Relaxed structures from a DFT study of these cases:
- the reaction Zr* + F* + HNMe2(g) → Zr(NMe2)* + HF(g) at a top Zr atom (originally bonded to 6 F) on β-ZrF4(-111)
- the reaction Zr(NMe2)* + 3 F* → Zr vacancy + ZrF3(NMe2)(g) at a top Zr atom (originally bonded to 6 F) on β-ZrF4(-111)
- the reaction Zr* + 4 F* → Zr vacancy + ZrF4(g) at a top Zr atom (originally bonded to 6 F) on β-ZrF4(-111)
- the reaction Zr* + 4 F* + HNMe2(g) → Zr vacancy + ZrF3(NMe2)(g) + HF(g) at a top Zr atom (originally bonded to 6 F) on β-ZrF4(-111)
- the etch reaction ZrF4(s) + HNMe2(g) → ZrF3(NMe2)(g) + HF(g) of bulk ZrF4 (C2/c)
- the reaction Zr* + F* + Ga(NMe2)3(g) → Zr(NMe2)* + GaF(NMe2)2(g) at a top Zr atom (originally bonded to 6 F) on β-ZrF4(-111)
- the reaction Zr* + 4 F* + Ga(NMe2)3(g) → Zr vacancy + ZrF3(NMe2)(g) + GaF(NMe2)2(g) at a top Zr atom (originally bonded to 6 F) on β-ZrF4(-111)
- a top Zr atom (originally bonded to 6 F) carrying 1 NMe2 (the surface has 1 F fewer) on β-ZrF4(-111)

They can include metastable forms and reference structures, such as a clean host or a free molecule. Learned potentials proposed many of the starting structures, and made any amorphous part.

A slab (C2F107H6NZr27), relaxed in r2SCAN+rVV10 with the first 40 atoms held:
143
Lattice="12.5928 0 0 -5.6259 14.2797 0 0 0 30" pbc="T T F"
F 6.562 5.092 6
F 6.148 13.282 6.018
F -0.37 8.184 6.238
F 1.135 10.67 6.421
F 6.27 8.835 6.526
F -0.159 4.394 6.559
F 0.443 13.901 6.705
F 3.51 0.959 6.776
F 0.489 1.557 6.794
F 4.364 11.042 6.801
F -3.847 11.376 6.829
F 8.179 2.036 6.931
F 2.119 6.652 6.933
F -2.265 6.295 7.135
F 5.268 2.695 7.272
Zr 12.093 0.12 7.498
Zr 0.02 9.569 7.461
F -1.667 10.677 7.642
F 10.385 1.208 7.726
Zr 5.885 4.556 7.659
F 4.163 5.598 7.713
Zr 5.387 9.849 7.846
Zr 4.942 0.502 7.925
Zr -1.109 5.087 8.024
F 9.955 3.728 8.215
F 3.912 8.376 8.154
F -2.123 13.208 8.306
F -4.617 13.315 8.34
F 6.993 10.913 8.529
F 7.528 3.866 8.616
F 1.436 8.527 8.563
Zr -3.421 11.593 8.655
F 5.202 13.104 8.728
Zr 8.681 2.07 8.759
F 0.542 6.084 8.799
Zr 2.582 6.747 8.757
F -1.248 8.412 8.835
F 6.688 1.378 8.873
F 6.454 6.139 8.859
F 0.396 10.797 9.154
F 6.275 8.59 9.333
F -0.268 3.613 9.355
F -3.404 9.606 9.406
F 8.812 0.096 9.468
F -0.178 0.935 9.48
F 4.404 10.835 9.537
F 0.058 13.412 9.459
F 4.057 1.555 9.584
F 5.008 3.986 9.568
F 2.64 4.791 9.681
F -1.962 6.078 9.754
F 4.333 6.814 10.074
F 8.293 7.269 10.138
F 10.35 2.166 10.158
F -1.76 11.547 10.17
F 2.154 12.14 10.181
F 1.738 2.474 10.339
Zr -2.413 7.994 10.42
Zr 4.08 12.697 10.387
F -4.265 12.046 10.617
Zr 6.248 7.137 10.72
F 7.933 2.634 10.81
Zr 3.609 3.167 10.764
F 1.873 7.258 10.811
Zr 0.138 11.922 10.83
Zr -0.317 2.315 10.946
F -0.477 7.895 11.142
F 5.965 12.758 11.116
F 6.794 5.162 11.232
F 0.809 9.953 11.438
F 5.66 8.984 11.603
F 5.583 2.813 11.655
F -0.876 4.275 11.683
F -2.521 9.367 11.84
F -0.484 13.8 11.842
F 0.291 0.479 11.88
F 3.76 14.078 11.9
F 4.016 11.323 11.995
F 9.219 4.313 12.129
F 3.507 4.623 12.147
F -2.534 6.714 12.13
F 3.442 1.727 12.212
F 3.135 8.933 12.188
F -3.094 13.627 12.32
F 5.046 6.669 12.425
F 7.468 7.388 12.409
F 10.854 1.959 12.488
Zr 7.285 3.615 12.49
Zr 1.083 8.194 12.487
F -0.999 11.433 12.524
F 1.448 12.151 12.49
Zr -5.03 12.772 12.519
F 0.883 2.803 12.593
F 6.306 11.139 13.115
F -3.75 11.187 13.099
F -0.116 6.528 13.179
Zr -1.751 5.144 13.315
Zr 4.739 9.731 13.265
F 8.175 2.009 13.414
F 2.338 6.722 13.403
Zr 4.121 0.051 13.526
F -0.701 8.907 13.56
F 5.584 13.548 13.589
F 5.539 4.232 13.665
F 7.779 5.178 13.849
Zr 9.949 0.743 13.882
F 1.615 9.691 13.928
Zr 4.068 5.729 14.036
Zr -2.089 10.401 14.003
F 9.126 8.757 14.121
F 5.149 1.528 14.193
F 6.475 8.893 14.228
F -4.705 13.283 14.319
F 2.922 13.504 14.282
F 10.095 3.703 14.387
F 2.759 3.998 14.418
F -0.112 4.353 14.398
F 4.106 8.194 14.367
F 0.282 13.403 14.37
Zr 7.797 7.232 14.5
F 3.669 10.974 14.495
Zr 1.622 11.797 14.548
F -2.11 12.646 14.481
F 2.557 1.125 14.565
F -0.558 1.566 14.624
F 9.805 6.367 14.628
Zr 1.153 2.667 14.735
F 5.899 6.442 14.841
F -0.214 10.988 14.939
F 9.675 1.13 15.702
F -2.552 10.373 15.826
F 3.596 5.906 15.854
F 7.906 7.431 16.363
F 1.922 11.948 16.397
N 1.05 2.877 16.704
H 3.158 2.928 16.813
H -1.04 2.855 16.896
C -0.151 3.014 17.508
C 2.284 3.048 17.459
H 2.337 4.047 17.905
H -0.206 4.012 17.957
H -0.157 2.276 18.317
H 2.35 2.299 18.255

A slab (C2F107H6NZr27), relaxed in r2SCAN+rVV10 with the first 40 atoms held:
143
Lattice="12.5928 0 0 -5.6259 14.2797 0 0 0 30" pbc="T T F"
F 6.562 5.092 6
F 6.148 13.282 6.018
F -0.37 8.184 6.238
F 1.135 10.67 6.421
F 6.27 8.835 6.526
F -0.159 4.394 6.559
F 0.443 13.901 6.705
F 3.51 0.959 6.776
F 0.489 1.557 6.794
F 4.364 11.042 6.801
F -3.847 11.376 6.829
F 8.179 2.036 6.931
F 2.119 6.652 6.933
F -2.265 6.295 7.135
F 5.268 2.695 7.272
Zr 12.093 0.12 7.498
Zr 0.02 9.569 7.461
F -1.667 10.677 7.642
F 10.385 1.208 7.726
Zr 5.885 4.556 7.659
F 4.163 5.598 7.713
Zr 5.387 9.849 7.846
Zr 4.942 0.502 7.925
Zr -1.109 5.087 8.024
F 9.955 3.728 8.215
F 3.912 8.376 8.154
F -2.123 13.208 8.306
F -4.617 13.315 8.34
F 6.993 10.913 8.529
F 7.528 3.866 8.616
F 1.436 8.527 8.563
Zr -3.421 11.593 8.655
F 5.202 13.104 8.728
Zr 8.681 2.07 8.759
F 0.542 6.084 8.799
Zr 2.582 6.747 8.757
F -1.248 8.412 8.835
F 6.688 1.378 8.873
F 6.454 6.139 8.859
F 0.396 10.797 9.154
F 6.294 8.607 9.321
F 8.799 0.076 9.422
F -0.347 3.647 9.449
F -3.413 9.603 9.382
F -0.143 1.033 9.461
F 3.983 1.591 9.54
F 4.35 10.81 9.506
F 0.031 13.421 9.484
F 5.025 3.995 9.558
F 2.645 4.781 9.627
F -1.972 6.062 9.754
F 4.333 6.828 10.077
F 8.291 7.256 10.103
F -1.783 11.541 10.184
F 2.109 12.139 10.186
F 10.338 2.097 10.267
Zr 4.039 12.657 10.331
Zr -2.428 7.979 10.407
F 1.679 2.613 10.55
F -4.303 12.044 10.592
Zr 6.25 7.165 10.71
F 7.93 2.631 10.791
Zr 3.63 3.195 10.769
F 1.863 7.258 10.808
Zr 0.107 11.912 10.851
Zr -0.34 2.314 11.051
F -0.5 7.841 11.14
F 5.895 12.779 11.11
F 6.827 5.195 11.197
F 0.75 9.929 11.441
F 5.59 2.827 11.621
F 5.608 9.025 11.565
F 0.249 0.446 11.816
F -0.829 4.238 11.809
F -2.541 9.366 11.8
F -0.515 13.764 11.872
F 3.569 14.014 11.855
F 3.595 4.729 12.032
F 3.99 11.327 11.954
F 9.26 4.24 12.14
F -2.564 6.69 12.131
F 3.458 1.737 12.201
F 3.075 8.965 12.206
F -3.129 13.649 12.293
F 5.097 6.721 12.431
F 7.479 7.474 12.371
Zr 7.278 3.662 12.457
Zr 1.038 8.164 12.49
F 1.423 12.093 12.519
Zr 7.534 12.766 12.469
F -1.012 11.411 12.555
F 10.86 1.89 12.691
F 0.77 2.613 12.887
F -3.795 11.187 13.038
F 6.251 11.181 13.117
F -0.137 6.538 13.217
Zr 4.704 9.742 13.247
F 8.067 2.007 13.409
Zr -1.794 5.163 13.381
F 2.329 6.715 13.372
Zr 4.061 0.084 13.541
F -0.778 8.905 13.542
F 5.626 4.269 13.612
F 5.513 13.625 13.562
Zr 9.665 0.611 13.754
F 7.832 5.264 13.766
Zr 4.087 5.768 14.032
F 1.519 9.627 13.975
Zr -2.159 10.405 14.002
F 5.263 1.474 14.089
F 9.087 8.787 14.059
F 6.444 8.922 14.202
F 3.058 3.987 14.262
F 4.097 8.2 14.347
F -4.755 13.3 14.256
F 2.744 13.437 14.333
F 3.573 10.96 14.443
F 0.181 13.313 14.412
F 10.009 3.796 14.49
F -0.165 4.387 14.46
Zr 7.781 7.273 14.486
F -2.189 12.646 14.455
F 2.633 1.223 14.624
Zr 1.481 11.696 14.581
F 9.807 6.45 14.662
F 5.924 6.444 14.862
Zr 1.288 2.893 14.976
F -0.335 10.908 15.038
F 9.854 1.067 15.565
F 3.573 6.011 15.814
F -2.734 10.42 15.797
N 0.279 1.647 16.172
F 7.905 7.537 16.337
H -4.32 14.095 16.261
F 1.696 4.036 16.442
F 1.888 11.863 16.408
H -0.846 3.417 16.584
H 6.572 14.01 16.728
C 0.511 0.345 16.774
C -0.577 2.464 17.047
H 11.081 1.938 17.245
H 0.78 0.467 17.83
H -0.066 2.677 17.992

A slab (C2F107H6NZr27), relaxed in r2SCAN+rVV10 with the first 40 atoms held:
143
Lattice="12.5928 0 0 -5.6259 14.2797 0 0 0 30" pbc="T T F"
F 6.562 5.092 6
F 6.148 13.282 6.018
F -0.37 8.184 6.238
F 1.135 10.67 6.421
F 6.27 8.835 6.526
F -0.159 4.394 6.559
F 0.443 13.901 6.705
F 3.51 0.959 6.776
F 0.489 1.557 6.794
F 4.364 11.042 6.801
F -3.847 11.376 6.829
F 8.179 2.036 6.931
F 2.119 6.652 6.933
F -2.265 6.295 7.135
F 5.268 2.695 7.272
Zr 12.093 0.12 7.498
Zr 0.02 9.569 7.461
F -1.667 10.677 7.642
F 10.385 1.208 7.726
Zr 5.885 4.556 7.659
F 4.163 5.598 7.713
Zr 5.387 9.849 7.846
Zr 4.942 0.502 7.925
Zr -1.109 5.087 8.024
F 9.955 3.728 8.215
F 3.912 8.376 8.154
F -2.123 13.208 8.306
F -4.617 13.315 8.34
F 6.993 10.913 8.529
F 7.528 3.866 8.616
F 1.436 8.527 8.563
Zr -3.421 11.593 8.655
F 5.202 13.104 8.728
Zr 8.681 2.07 8.759
F 0.542 6.084 8.799
Zr 2.582 6.747 8.757
F -1.248 8.412 8.835
F 6.688 1.378 8.873
F 6.454 6.139 8.859
F 0.396 10.797 9.154
F 4.851 4.034 9.446
F 6.208 8.546 9.382
F -3.408 9.593 9.405
F 8.825 0.113 9.49
F -0.223 0.937 9.503
F 3.941 1.552 9.524
F -0.3 3.715 9.494
F 0.055 13.435 9.468
F 4.433 10.84 9.555
F 2.528 4.786 9.671
F -1.99 6.08 9.746
F 10.324 2.178 10.142
F 4.319 6.769 10.072
F 8.269 7.267 10.243
F -1.746 11.545 10.169
F 2.175 12.156 10.169
F 1.664 2.412 10.372
Zr -2.419 7.991 10.422
Zr 4.108 12.712 10.4
F -4.239 12.079 10.62
Zr 3.507 3.183 10.685
F 7.987 2.597 10.845
Zr 6.249 7.02 10.76
F 1.863 7.25 10.837
Zr 0.163 11.939 10.836
Zr -0.381 2.309 10.976
F 6 12.85 11.117
F -0.503 7.88 11.163
F 5.485 2.759 11.252
F 6.651 5.032 11.262
F 0.872 9.908 11.399
F 5.757 8.882 11.697
F -1.403 4.192 11.762
F 0.389 0.566 11.935
F -2.548 9.318 11.855
F -0.462 13.709 11.892
F 3.757 14.007 11.939
F 4.038 11.309 11.994
F 3.511 4.605 12.114
F -2.584 6.64 12.157
F 3.169 8.923 12.198
F 3.493 1.841 12.271
F 4.999 6.614 12.402
F -3.05 13.689 12.381
F 10.866 1.812 12.46
Zr 7.002 3.185 12.498
Zr 1.069 8.212 12.495
F -0.914 11.311 12.485
F 1.509 12.076 12.492
Zr -4.962 12.825 12.533
F 0.73 3.109 12.558
F 7.437 7.233 12.582
F 8.472 4.512 12.941
F 6.341 11.125 13
F -3.698 11.189 13.067
F -0.198 6.499 13.184
Zr 4.751 9.767 13.226
F 5.908 1.613 13.339
F 8.369 1.884 13.399
Zr -1.837 5.173 13.432
F 2.299 6.742 13.46
Zr 4.192 0.225 13.609
F 5.542 4.199 13.64
F -0.688 8.912 13.582
F 5.68 13.525 13.573
F 1.634 9.673 13.932
Zr 10.019 0.699 13.972
Zr 4.06 5.756 14.013
Zr -2.034 10.493 14.023
F -3.356 8.795 14.18
F 2.259 1.205 14.29
F 4.255 8.075 14.288
F 3.043 13.429 14.349
F 10.227 3.548 14.357
F 2.685 4.152 14.395
F 6.482 9.086 14.376
F -1.983 12.663 14.354
F -4.663 13.137 14.385
F 0.426 13.425 14.362
F 3.71 10.916 14.525
F -0.561 1.54 14.631
F -0.16 4.512 14.566
Zr 7.748 7.51 14.638
Zr 1.655 11.814 14.57
Zr 1.069 2.776 14.717
F 9.432 6.217 14.691
F 6.134 6.297 14.74
F -0.177 10.998 14.974
F 4.443 0.906 15.36
F 9.757 1.047 15.804
F -2.554 10.493 15.839
F 3.82 5.923 15.875
F 1.979 11.873 16.424
F 7.819 7.679 16.51
H 1.076 0.872 16.641
N 1.227 2.983 16.674
H 1.376 5.047 16.966
C 1.188 1.695 17.359
C 1.356 4.126 17.55
H 2.116 1.518 17.913
H 0.337 1.645 18.046
H 2.284 4.07 18.128
H 0.516 4.173 18.252
